Relaxed point defects in Er2NpO6 (P42/mnm)

Each is one defect in a periodic cell, named by the atoms that it adds and removes. Nearby atoms may have rearranged, and its site needn't be the most stable one. Unless it was free, the lattice is the bulk crystal's, which may come from another functional.

One O vacancy (Er16Np8O47, net moment 2 μB), relaxed in r2SCAN+U:
71
Lattice="0 -10.0137 0 -10.0137 -10.0137 0 0 -20.0275 -10.2415" pbc="T T T"
O -8.563 -33.58 -10.205
Np -9.999 -30.026 -10.215
O -3.537 -28.59 -10.204
O -1.495 -21.522 -10.165
Er -7.423 -27.451 -8.714
O -4.078 -25.96 -8.664
O -5.932 -24.105 -8.663
O -4.116 -31.008 -8.649
O -5.979 -29.128 -8.61
O -9.1 -26.007 -8.61
O -0.966 -24.144 -8.649
Er -2.57 -22.598 -8.571
Er -7.504 -32.498 -8.542
O -8.987 -30.904 -8.504
Er -2.457 -27.531 -8.541
O -0.862 -19 -8.503
O -6.672 -26.7 -6.767
Er -5.058 -25.086 -6.828
O -1.645 -21.672 -6.761
Er -0.178 -20.205 -6.822
Er -4.984 -20.032 -6.824
Er -0.004 -14.997 -6.824
O -3.496 -23.524 -6.697
O -8.457 -23.439 -6.727
O -6.511 -21.646 -6.706
O -3.411 -18.471 -6.727
O -1.619 -16.524 -6.706
O -8.907 -20.969 -5.171
O -0.94 -18.919 -5.171
O -9.031 -26.12 -5.145
O -6.075 -24.053 -5.128
Np -7.497 -22.525 -5.131
O -3.986 -21.094 -5.116
O -6.092 -19.044 -5.145
Np -2.498 -17.511 -5.131
O -4.026 -16.09 -5.128
O -1.066 -13.999 -5.116
Np -2.561 -12.575 -5.108
Np -7.492 -17.506 -5.044
O -8.473 -23.454 -3.569
O -3.426 -18.487 -3.569
O -1.574 -11.588 -3.597
O -6.556 -21.637 -3.517
O -8.444 -18.458 -3.479
O -1.61 -16.569 -3.517
O -3.44 -13.454 -3.471
Er -10.009 -20.023 -3.408
Er -5.015 -20.046 -3.421
O -6.553 -16.566 -3.447
Er -5.007 -15.021 -3.412
Er -0.018 -15.029 -3.421
O -9.102 -21.008 -1.666
Er -7.519 -17.533 -1.71
Er -7.566 -12.524 -1.711
Er -2.428 -12.442 -1.688
O -0.98 -9.102 -1.666
Er -2.51 -7.566 -1.711
O -4.071 -15.957 -1.589
O -9.069 -15.927 -1.602
O -5.943 -14.084 -1.588
O -4.058 -10.926 -1.606
O -5.913 -9.069 -1.602
O -0.912 -4.058 -1.607
O -3.52 -13.535 -0.068
O -8.497 -18.511 -0.003
O -6.469 -16.483 -0.047
Np -4.981 -14.995 -0.023
O -6.486 -11.472 -0.037
Np -5.015 -10.018 -0.001
O -1.459 -6.486 -0.037
Np -0.005 -5.015 -0.001
